Relaxed surfaces of PbSn2Te3 (P-3m1)

Miller indices refer to the conventional cell with roughly a = 4.5 Å, c = 11.0 Å. A slab's termination, or an adsorbate's site, needn't be the most stable one. Unless it was free, the lattice is the bulk crystal's, which may come from another functional.

A (0001) slab (2 Pb, 4 Sn and 6 Te atoms), relaxed in r2SCAN+rVV10:
12
Lattice="4.5103 0 0 0 7.8121 0 0 0 25.4722" pbc="T T F"
Pb 0 7.788 7.585
Te 0 5.147 9.036
Te 2.255 1.307 9.084
Sn 2.255 6.374 10.659
Sn 0 2.69 11.148
Te 2.255 3.914 12.745
Te 0 7.804 12.728
Sn 2.255 1.216 14.324
Sn 0 5.344 14.814
Te 0 2.599 16.389
Te 2.255 6.571 16.436
Pb 2.255 3.93 17.887

A (21-32) slab (8 Pb, 16 Sn and 24 Te atoms), relaxed in r2SCAN+rVV10:
48
Lattice="11.9331 0 0 -3.4095 11.4398 0 0 0 24.4438" pbc="T T F"
Te 0.898 1.271 7.245
Te 2.599 8.76 7.23
Te 7.707 5.005 7.291
Sn 10.213 3.091 7.515
Sn 5.097 6.843 7.507
Pb -0.006 10.688 7.461
Te -1.664 8.379 8.532
Te 8.566 0.89 8.584
Te 3.469 4.65 8.612
Sn 6.109 2.907 8.692
Sn 1.02 6.684 8.652
Pb 7.811 10.482 8.651
Sn 1.632 2.228 9.921
Sn 8.485 6.019 9.936
Pb 3.355 9.868 9.968
Te 4.248 0.439 10.122
Te -0.858 4.192 10.114
Te 5.977 7.959 10.092
Sn 9.369 1.93 11.342
Pb -0.881 9.504 11.349
Te 11.916 0.049 11.443
Te 6.807 3.8 11.438
Sn 4.255 5.673 11.374
Te 1.694 7.544 11.423
Te 2.569 3.448 13.006
Te 9.394 7.199 13.001
Te 4.273 11.144 13.021
Sn 5.121 1.575 13.07
Sn 0.007 5.318 13.101
Pb 6.847 9.184 13.095
Te 10.234 3.056 14.33
Te 5.128 6.809 14.322
Te -0.011 10.729 14.352
Sn 0.891 1.23 14.508
Sn 7.744 5.02 14.523
Pb 2.611 8.82 14.475
Sn 8.356 0.564 15.792
Te 5.907 2.598 15.831
Sn 3.267 4.341 15.751
Pb -1.844 8.206 15.793
Te 0.81 6.359 15.86
Te 7.631 10.309 15.912
Sn 4.279 0.406 16.937
Sn -0.837 4.158 16.929
Pb 5.972 8 16.983
Te 1.669 2.243 17.152
Te 8.478 5.977 17.199
Te 3.367 9.928 17.214

A (11-26) slab (8 Pb, 16 Sn and 24 Te atoms), relaxed in r2SCAN+rVV10:
48
Lattice="7.8121 0 0 0 17.471 0 0 0 24.525" pbc="T T F"
Te 2.645 5.764 7.241
Te 5.262 11.654 7.338
Te 0.07 17.423 7.3
Sn 1.357 3.018 7.51
Pb 3.903 8.816 7.525
Sn 6.557 14.66 7.54
Te 6.594 3.999 8.545
Te 4.004 15.684 8.624
Sn 5.485 1.054 8.666
Pb 0.2 6.929 8.736
Te 1.338 9.928 8.689
Sn 2.859 12.752 8.725
Pb 3.863 5.306 9.995
Sn 6.431 11.171 9.994
Sn 1.242 16.935 9.955
Te 2.607 2.288 10.093
Te 7.792 13.991 10.138
Te 5.204 8.205 10.194
Te 6.501 0.547 11.409
Pb 7.804 3.514 11.409
Sn 2.575 9.35 11.41
Sn 5.188 15.13 11.371
Te 1.301 6.452 11.538
Te 3.882 12.245 11.466
Te 2.605 16.269 12.987
Pb 3.914 1.737 13.116
Te 5.217 4.704 13.116
Te 0.024 10.476 13.059
Sn 1.331 13.372 13.115
Sn 6.53 7.592 13.154
Te 6.514 14.517 14.331
Te 1.3 2.963 14.432
Te 3.926 8.731 14.387
Sn 5.287 11.551 14.531
Pb 0.043 17.416 14.53
Sn 2.664 5.786 14.57
Sn 1.047 9.969 15.8
Te 2.568 12.793 15.836
Pb 3.706 15.792 15.789
Sn 6.233 4.196 15.859
Te 7.714 7.038 15.901
Te 5.124 1.251 15.981
Sn 2.549 2.232 17.015
Sn 5.161 8.061 16.985
Pb 0.003 13.906 17
Te 3.837 5.298 17.225
Te 6.456 11.068 17.187
Te 1.261 16.958 17.284

A (10-12) slab (5 Pb, 10 Sn and 15 Te atoms), relaxed in r2SCAN+rVV10:
30
Lattice="4.5103 0 0 0 13.5343 0 0 0 27.2672" pbc="T T F"
Te 2.255 6.716 7.231
Te 2.255 2.261 7.302
Te 2.255 11.348 7.322
Sn 0 0.045 7.426
Sn 0 4.513 7.399
Pb 0 9.038 7.396
Sn 2.255 2.227 10.321
Te 0 0 10.412
Te 0 4.451 10.379
Pb 2.255 6.777 10.368
Sn 2.255 11.309 10.355
Te 0 9.086 10.467
Te 2.255 2.196 13.598
Pb 0 4.516 13.634
Sn 0 9.061 13.645
Te 2.255 11.283 13.634
Sn 0 13.506 13.622
Te 2.255 6.837 13.67
Te 0 13.48 16.8
Pb 2.255 2.255 16.899
Te 0 4.581 16.888
Sn 2.255 6.805 16.946
Te 0 9.032 16.855
Sn 2.255 11.258 16.912
Sn 0 8.987 19.841
Sn 0 4.519 19.868
Te 2.255 11.218 19.945
Pb 0 13.528 19.871
Te 2.255 2.316 20.036
Te 2.255 6.771 19.965

A (11-23) slab (12 Pb, 24 Sn and 36 Te atoms), relaxed in r2SCAN+rVV10:
72
Lattice="13.5343 0 0 -4.5091 14.9593 0 0 0 25.9967" pbc="T T F"
Pb 6.749 10.286 7.525
Sn 5.184 0.272 7.575
Sn -0.747 5.259 7.626
Te 3.786 10.578 8.079
Te 2.321 0.555 8.182
Te 5.976 3.022 8.155
Te 9.91 5.549 8.214
Te 0.025 8.013 8.224
Te 7.625 13.086 8.185
Sn 3.122 3.342 9.139
Pb 4.64 13.392 9.123
Sn 10.682 8.341 9.191
Sn 12.787 1.185 9.346
Pb 6.781 6.132 9.322
Sn 0.745 11.115 9.332
Te 3.694 6.538 9.955
Te 9.814 1.616 10.068
Te -2.252 11.531 10.069
Te -0.01 4.057 10.216
Te 7.564 9.056 10.17
Te 1.459 14.002 10.15
Pb 4.454 9.453 10.844
Sn 10.505 4.488 10.929
Sn 8.297 12.123 10.924
Sn -1.59 14.402 10.876
Pb 6.779 2.13 11.016
Sn 0.778 7.104 10.97
Te 13.516 0.035 11.931
Te 3.68 2.468 11.938
Te 1.436 9.995 11.936
Te 7.552 5.034 12.014
Te -2.253 7.486 11.98
Te 5.306 12.497 11.977
Pb 4.414 5.443 12.744
Sn 10.475 0.444 12.757
Sn -1.62 10.412 12.783
Sn 0.812 2.958 13.24
Sn 8.398 7.95 13.214
Pb 2.363 12.918 13.252
Te 1.472 5.864 14.02
Te 9.031 10.876 14.017
Te -0.774 13.327 13.982
Te 7.607 0.934 14.059
Te 11.306 3.367 14.066
Te 5.342 8.367 14.06
Pb 4.508 1.272 14.98
Sn 6 11.258 15.027
Sn 8.367 3.959 15.121
Sn -1.519 6.238 15.072
Sn -3.727 13.873 15.068
Pb 2.324 8.908 15.153
Te 5.318 4.36 15.847
Te -0.787 9.305 15.827
Te 6.787 14.305 15.78
Te 1.473 1.786 15.928
Te 9.03 6.83 15.928
Te 3.084 11.824 16.042
Sn 12.034 2.217 16.651
Sn 6.033 7.247 16.664
Pb -0.004 12.23 16.674
Sn 9.63 10.02 16.805
Sn 8.164 0.06 16.858
Pb 2.138 4.969 16.874
Te 5.311 0.38 17.841
Te 8.965 2.847 17.814
Te -0.848 5.276 17.812
Te 6.752 10.349 17.772
Te -3.132 12.813 17.783
Te 2.991 7.783 17.917
Sn 6.103 3.13 18.422
Sn 7.524 13.102 18.371
Pb 0.029 8.075 18.472

A (10-13) slab (10 Pb, 20 Sn and 30 Te atoms), relaxed in r2SCAN+rVV10:
60
Lattice="9.0206 0 0 2.2551 16.1079 0 0 0 27.8203" pbc="T T F"
Pb 9.027 0.213 7.474
Te 2.254 2.148 7.733
Te 6.767 2.149 7.732
Sn 9.028 4.139 8.231
Sn 4.544 4.486 8.327
Te 2.281 6.593 8.566
Te 6.748 6.593 8.567
Sn 4.518 8.649 9.168
Sn 9.067 8.784 9.179
Te 2.25 11.003 9.339
Te 6.777 10.988 9.356
Pb 9.01 13.134 10.017
Pb 4.553 13.162 10.026
Te 6.765 15.532 10.333
Te 2.259 15.516 10.419
Sn 2.304 1.549 10.705
Sn 6.732 1.556 10.702
Te 4.515 3.789 11.192
Te 9.021 3.782 11.177
Sn 2.207 5.965 11.471
Sn 6.824 5.973 11.48
Te 4.511 8.157 12.074
Te 9.025 8.17 12.053
Pb 2.284 10.482 12.394
Pb 6.74 10.462 12.396
Te 4.505 12.717 13.023
Te 9.03 12.709 13.021
Sn 6.773 14.959 13.291
Sn 2.247 14.95 13.485
Te 2.255 0.95 13.91
Te 6.765 0.95 13.91
Sn 4.519 3.058 14.335
Sn 9.013 3.049 14.529
Te 2.261 5.291 14.798
Te 6.756 5.299 14.799
Pb 4.482 7.526 15.426
Pb 9.046 7.546 15.424
Te 2.254 9.851 15.746
Te 6.761 9.839 15.767
Sn 4.558 12.043 16.349
Sn 8.962 12.035 16.34
Te 2.25 14.219 16.628
Te 6.765 14.226 16.643
Sn 6.799 0.344 17.118
Sn 2.207 0.351 17.115
Te 4.506 2.492 17.401
Te 9.021 2.476 17.487
Pb 2.212 4.846 17.795
Pb 6.776 4.874 17.803
Te 4.516 7.005 18.482
Te 9.009 7.02 18.464
Sn 6.719 9.224 18.642
Sn 2.247 9.359 18.652
Te 4.484 11.415 19.254
Te 9.038 11.415 19.253
Sn 2.221 13.522 19.493
Sn 6.758 13.869 19.59
Te 4.511 15.86 20.088
Te 9.019 15.859 20.088
Pb 4.504 1.688 20.347

A (01-11) slab (8 Pb, 16 Sn and 24 Te atoms), relaxed in r2SCAN+rVV10:
48
Lattice="4.5103 0 0 0 23.4442 0 0 0 29.1743" pbc="T T F"
Sn 2.255 4.037 7.554
Pb 2.255 11.774 7.561
Sn 2.255 19.54 7.6
Te 2.255 14.446 8.946
Te 0 2.701 8.961
Te 2.255 6.577 8.982
Te 0 10.364 9.023
Te 0 18.24 9.043
Te 2.255 22.102 8.996
Sn 0 5.382 10.647
Pb 0 13.166 10.655
Sn 0 20.931 10.682
Pb 2.255 1.26 11.072
Sn 2.255 9.074 11.104
Sn 2.255 16.887 11.097
Te 2.255 4 12.678
Te 0 7.829 12.731
Te 0 15.686 12.744
Te 2.255 19.539 12.733
Te 2.255 11.673 12.763
Te 0 23.373 12.76
Pb 0 2.703 14.411
Sn 0 18.368 14.446
Sn 0 10.49 14.468
Sn 2.255 6.438 14.707
Sn 2.255 22.005 14.728
Pb 2.255 14.225 14.764
Te 2.255 1.243 16.43
Te 0 5.255 16.411
Te 2.255 9.099 16.444
Te 2.255 16.999 16.414
Te 0 20.834 16.441
Te 0 12.928 16.496
Sn 0 0.041 18.077
Sn 0 7.854 18.071
Pb 0 15.668 18.102
Pb 2.255 3.763 18.519
Sn 2.255 11.546 18.527
Sn 2.255 19.442 18.492
Te 2.255 22.133 20.132
Te 0 2.482 20.228
Te 2.255 6.564 20.151
Te 0 10.352 20.192
Te 2.255 14.228 20.214
Te 0 18.271 20.178
Pb 0 5.155 21.613
Sn 0 12.891 21.62
Sn 0 20.833 21.574

A (21-31) slab (14 Pb, 28 Sn and 42 Te atoms), relaxed in r2SCAN+rVV10:
84
Lattice="11.9371 0 0 3.4162 22.2933 0 0 0 24.6634" pbc="T T F"
Te 5.173 2.023 7.31
Te 6.96 18.098 7.642
Sn 7.793 21.494 7.637
Te 11.221 7.096 7.715
Sn 11.933 9.918 7.767
Te 9.319 0.831 8.133
Pb 6.015 15.18 8.079
Pb 10.16 3.826 8.166
Te 5.059 11.91 8.155
Te 3.432 5.845 8.634
Sn 4.192 9.022 8.651
Te 11.096 17.043 8.696
Sn 11.846 20.114 8.681
Sn 2.846 2.828 8.933
Te 5.239 22.049 9.048
Te 9.496 10.872 9.131
Sn 10.263 14.116 9.147
Pb 4.551 18.936 9.316
Pb 8.775 7.732 9.497
Te 3.439 15.835 9.524
Te 7.693 4.764 9.608
Sn 6.898 1.744 9.669
Sn 2.796 12.893 9.773
Sn 12.946 6.626 10.144
Sn 8.572 17.899 10.095
Te 9.416 20.965 10.133
Te 1.733 9.742 10.171
Te 11.947 3.686 10.615
Te 7.775 14.794 10.575
Pb 10.942 0.645 10.735
Pb 6.69 11.746 10.738
Te 5.872 8.627 11.071
Te 13.552 19.812 11.066
Sn 4.911 5.554 11.18
Sn 12.619 16.814 11.255
Te 4.22 2.529 11.572
Te 11.89 13.726 11.583
Sn 6.634 21.812 11.71
Sn 10.955 10.757 11.765
Te 5.973 18.755 12.014
Te 10.337 7.602 12.196
Pb 9.463 4.45 12.325
Pb 5.038 15.693 12.338
Te 4.164 12.54 12.468
Te 8.528 1.387 12.649
Sn 3.546 9.386 12.898
Sn 11.284 20.624 12.953
Te 2.611 6.417 13.08
Te 10.281 17.614 13.091
Sn 1.882 3.329 13.409
Sn 9.59 14.588 13.483
Te 0.949 0.331 13.597
Te 8.629 11.516 13.593
Pb 7.811 8.397 13.925
Pb 3.56 19.498 13.929
Te 2.554 16.457 14.048
Te 6.726 5.349 14.088
Te 12.768 10.401 14.492
Sn 13.493 13.516 14.52
Te 8.501 21.471 14.53
Sn 5.929 2.244 14.569
Sn 11.705 7.249 14.89
Sn 7.603 18.398 14.994
Te 11.062 4.307 15.139
Te 6.808 15.379 15.056
Pb 5.726 12.411 15.167
Pb 9.951 1.206 15.347
Sn 4.238 6.026 15.517
Te 5.006 9.271 15.532
Te 12.678 20.387 15.616
Sn 11.655 17.314 15.73
Sn 2.655 0.029 15.982
Te 3.405 3.1 15.967
Sn 10.309 11.121 16.012
Te 11.069 14.298 16.029
Te 9.442 8.233 16.508
Pb 4.342 16.317 16.497
Te 5.182 19.311 16.531
Pb 8.486 4.963 16.585
Sn 2.568 10.225 16.897
Te 3.28 13.047 16.948
Te 7.541 2.045 17.022
Sn 10.124 20.942 17.026
Te 9.328 18.119 17.354

A (10-13) slab (10 Pb, 20 Sn and 30 Te atoms), relaxed in r2SCAN+rVV10:
60
Lattice="9.0206 0 0 2.2551 16.1079 0 0 0 27.8203" pbc="T T F"
Te 9.025 3.662 7.328
Sn 2.012 5.735 7.803
Sn 7.008 5.736 7.812
Te 9.022 7.938 8.015
Te 4.513 8.158 8.03
Pb 2.398 10.278 8.704
Pb 6.625 10.261 8.691
Te 4.516 12.65 9.007
Te 9.023 12.665 9.023
Sn 2.189 14.689 9.618
Sn 6.838 14.731 9.636
Te 2.26 0.912 9.875
Te 6.768 0.913 9.88
Sn 9.048 3.001 10.247
Sn 4.487 2.92 10.393
Te 2.233 5.3 10.738
Te 6.795 5.305 10.739
Pb 4.511 7.526 11.081
Pb 9.029 7.575 11.15
Te 2.262 9.846 11.696
Te 6.761 9.843 11.694
Sn 9.002 11.997 11.932
Sn 4.541 12.067 11.957
Te 2.254 14.216 12.526
Te 6.77 14.227 12.531
Sn 2.199 0.328 12.808
Sn 6.832 0.358 12.828
Te 4.511 2.506 13.318
Te 9.022 2.488 13.458
Pb 2.255 4.742 13.91
Pb 6.765 4.742 13.91
Te 4.508 6.996 14.362
Te 9.02 6.978 14.502
Sn 6.699 9.125 14.992
Sn 2.311 9.156 15.013
Te 4.512 11.375 15.295
Te 9.016 11.365 15.289
Sn 2.224 13.524 15.863
Sn 6.784 13.594 15.888
Te 4.503 15.745 16.124
Te 9.025 15.749 16.126
Pb 4.502 1.908 16.67
Pb 9.02 1.957 16.74
Te 2.277 4.184 17.082
Te 6.736 4.178 17.081
Sn 9.044 6.564 17.427
Sn 4.483 6.483 17.574
Te 2.25 8.572 17.945
Te 6.763 8.57 17.94
Sn 4.577 10.902 18.202
Sn 8.948 10.86 18.184
Te 2.25 12.941 18.813
Te 6.763 12.926 18.797
Pb 4.367 15.313 19.117
Pb 9.161 15.33 19.13
Te 9.017 1.325 19.79
Te 4.509 1.545 19.805
Sn 2.498 3.749 20.018
Sn 6.523 3.747 20.008
Te 4.506 5.821 20.492

A (21-31) slab (14 Pb, 28 Sn and 42 Te atoms), relaxed in r2SCAN+rVV10:
84
Lattice="11.9371 0 0 3.4162 22.2933 0 0 0 24.6634" pbc="T T F"
Te 14.494 19.289 7.448
Pb 15.299 22.165 7.428
Te 6.793 8.137 7.487
Sn 6.012 5.321 7.869
Te 5.133 1.915 7.987
Te 12.848 13.099 8.031
Sn 13.606 16.01 8.008
Te 11.157 7.009 8.407
Te 6.906 18.087 8.427
Sn 7.675 21.331 8.414
Sn 11.92 9.987 8.478
Te 9.352 0.83 8.781
Pb 10.186 3.987 8.84
Te 5.075 11.932 8.807
Pb 5.974 15.116 8.839
Sn 4.51 8.931 9.131
Sn 12.143 19.983 9.153
Te 3.497 5.831 9.333
Te 11.19 16.983 9.363
Sn 2.841 2.896 9.533
Sn 10.536 13.809 9.733
Pb 8.58 7.861 9.938
Te 9.527 10.936 9.878
Pb 4.369 18.933 9.939
Te 5.191 22.043 9.894
Te 7.644 4.747 10.332
Sn 2.708 12.701 10.4
Te 3.424 15.839 10.393
Sn 6.653 1.725 10.503
Te 1.668 9.783 10.899
Te 9.301 20.942 10.852
Sn 12.666 6.76 10.96
Sn 8.364 17.894 10.968
Te 11.93 3.698 11.308
Te 7.703 14.807 11.326
Pb 6.662 11.732 11.437
Pb 10.89 0.677 11.478
Te 5.863 8.637 11.793
Te 13.558 19.814 11.774
Sn 12.632 16.826 12.018
Sn 4.987 5.632 12.097
Te 4.22 2.536 12.251
Te 11.985 13.696 12.412
Sn 11.218 10.599 12.566
Sn 6.99 21.699 12.645
Te 10.343 7.594 12.87
Te 6.064 18.711 12.889
Pb 9.544 4.5 13.227
Pb 5.315 15.555 13.186
Te 8.502 1.424 13.337
Te 4.275 12.533 13.355
Sn 3.54 9.471 13.703
Sn 11.258 20.631 13.695
Te 2.6 6.449 13.764
Te 10.321 17.583 13.811
Sn 9.552 14.507 14.16
Te 0.844 0.392 14.27
Sn 1.56 3.53 14.264
Te 8.561 11.484 14.332
Pb 7.625 8.371 14.726
Pb 3.316 19.592 14.725
Te 6.679 5.295 14.785
Te 14.431 16.482 14.769
Sn 5.669 2.422 14.93
Sn 13.364 13.336 15.13
Te 12.708 10.401 15.33
Te 8.431 21.542 15.3
Sn 11.695 7.301 15.532
Sn 7.479 18.542 15.511
Pb 10.231 1.116 15.825
Pb 6.019 12.245 15.823
Te 11.131 4.3 15.856
Te 6.854 15.401 15.883
Sn 4.286 6.244 16.185
Sn 11.947 17.194 16.249
Te 12.716 20.437 16.236
Te 5.049 9.223 16.257
Te 3.357 3.132 16.632
Sn 2.599 0.222 16.656
Te 11.073 14.317 16.676
Sn 10.194 10.911 16.794
Te 9.412 8.094 17.176
Pb 4.323 16.36 17.235
Te 5.127 19.236 17.216

A (11-25) slab (14 Pb, 28 Sn and 42 Te atoms), relaxed in r2SCAN+rVV10:
84
Lattice="15.6241 0 0 3.906 15.789 0 0 0 25.4701" pbc="T T F"
Te 15.761 3.911 7.329
Sn 14.482 1.279 7.718
Sn 6.411 0.913 7.842
Te 16.998 13.895 7.799
Te 9.193 14.016 7.802
Te 14.426 8.024 8.165
Te 6.508 8.05 8.214
Pb 7.705 10.936 8.226
Pb 15.649 11.129 8.209
Sn 13.39 5.216 8.556
Te 11.855 2.25 8.744
Sn 5.183 5.207 8.769
Te 3.961 2.226 8.851
Sn 14.623 15.166 9.056
Sn 6.667 15.096 9.173
Te 5.235 12.258 9.333
Te 13.048 12.277 9.291
Pb 11.95 9.277 9.515
Te 10.415 6.355 9.697
Pb 4.094 9.212 9.717
Te 2.731 6.363 9.83
Sn 1.24 3.585 10.005
Sn 9.266 3.655 10.131
Te 7.785 0.639 10.432
Te 15.632 0.681 10.39
Sn 10.381 13.624 10.517
Sn 18.118 13.647 10.488
Pb 7.918 7.717 10.921
Te 9.107 10.717 10.879
Te 16.933 10.707 10.93
Pb 15.558 7.814 10.985
Te 6.549 4.793 11.347
Te 14.337 4.811 11.358
Sn 13.003 1.938 11.513
Sn 5.227 1.915 11.581
Te 15.586 14.845 11.846
Te 7.795 14.839 11.897
Sn 14.291 11.955 12.026
Sn 6.532 11.968 12.083
Te 12.988 9.077 12.368
Pb 11.684 6.167 12.602
Te 5.264 9.069 12.607
Te 10.36 3.182 12.863
Pb 3.94 6.085 12.868
Te 2.636 3.174 13.102
Sn 1.333 0.296 13.444
Sn 9.092 0.283 13.387
Te 3.944 13.196 13.624
Te 11.735 13.202 13.573
Sn 10.397 10.337 13.889
Sn 2.621 10.314 13.957
Te 16.912 7.44 14.112
Te 9.076 7.459 14.124
Te 14.315 1.545 14.54
Pb 15.69 4.438 14.486
Pb 7.706 4.535 14.549
Te 6.517 1.535 14.591
Te 7.839 11.613 15.038
Sn 9.15 14.417 14.953
Sn 17.036 14.394 14.982
Te 15.616 11.571 15.08
Sn 6.358 8.597 15.339
Sn 14.384 8.667 15.465
Te 12.893 5.889 15.64
Pb 11.531 3.04 15.753
Te 5.209 5.897 15.774
Pb 3.674 2.975 15.955
Te 14.295 15.783 16.137
Te 6.482 15.763 16.179
Sn 12.863 12.945 16.297
Sn 4.907 12.875 16.414
Te 11.664 10.026 16.619
Sn 10.442 7.045 16.701
Te 3.769 10.002 16.726
Sn 2.234 7.036 16.914
Pb 7.919 1.316 17.244
Pb 15.599 1.123 17.261
Te 1.198 4.228 17.305
Te 9.116 4.202 17.257
Sn 9.213 11.338 17.628
Te 10.337 14.024 17.668
Te 18.157 14.145 17.671
Sn 16.767 10.973 17.753
Te 15.487 8.341 18.141

A (11-23) slab (12 Pb, 24 Sn and 36 Te atoms), relaxed in r2SCAN+rVV10:
72
Lattice="13.5343 0 0 -4.5091 14.9593 0 0 0 25.9967" pbc="T T F"
Sn 5.188 0.286 7.531
Pb 9.046 2.742 7.51
Sn 2.932 7.768 7.571
Te 6.056 3.066 8.108
Te 3.729 10.513 8.14
Te 2.367 0.658 8.179
Te 9.845 5.544 8.188
Te 0.097 8.045 8.197
Te 7.617 13.078 8.223
Sn 0.87 10.824 9.131
Sn 12.735 0.806 9.209
Pb 4.758 13.494 9.211
Sn 2.883 3.437 9.252
Pb 6.969 6.153 9.276
Sn 10.506 8.689 9.393
Te 0.011 4.082 10.062
Te 3.746 6.553 10.136
Te 7.592 9.068 10.137
Te -2.264 11.536 10.097
Te 1.439 14.053 10.094
Te 9.842 1.563 10.176
Sn 8.369 12.011 10.85
Sn 10.542 4.635 10.934
Sn 0.691 6.941 10.911
Sn -1.546 14.468 10.914
Pb 6.724 2.039 11.015
Pb 4.535 9.569 10.999
Te 3.678 2.489 11.945
Te 1.434 9.984 11.936
Te 13.505 0.017 11.95
Te 7.59 5.014 12.037
Te -2.257 7.492 11.955
Te 5.305 12.514 12.022
Sn 0.642 2.998 12.76
Sn -1.508 10.456 12.926
Pb 4.478 5.485 13.039
Pb 2.299 12.876 12.958
Sn 8.286 7.905 13.07
Sn 10.645 0.405 13.237
Te 11.316 3.385 14.046
Te 1.472 5.848 13.975
Te 9.035 10.87 14.042
Te -0.812 13.347 13.96
Te 7.609 0.913 14.052
Te 5.344 8.378 14.061
Pb 4.562 1.363 14.982
Pb 2.243 8.792 14.997
Sn 8.323 3.894 15.083
Sn -1.592 6.35 15.147
Sn 6.086 11.42 15.085
Sn -3.764 13.726 15.063
Te 1.445 1.839 15.821
Te 5.339 4.308 15.903
Te 9.041 6.825 15.9
Te -0.814 9.293 15.86
Te 3.031 11.808 15.861
Te 6.767 14.28 15.935
Sn 9.806 9.673 16.604
Pb -0.191 12.209 16.721
Sn 3.895 14.924 16.744
Sn 12.086 2.596 16.788
Pb 2.019 4.868 16.786
Sn 5.907 7.538 16.866
Te 8.92 2.744 17.818
Te -0.84 5.283 17.773
Te 6.68 10.317 17.8
Te -3.067 12.817 17.809
Te 5.231 0.336 17.889
Te 3.048 7.848 17.857
Sn 3.846 10.593 18.426
Pb 2.241 0.661 18.487
Sn 6.098 3.116 18.466
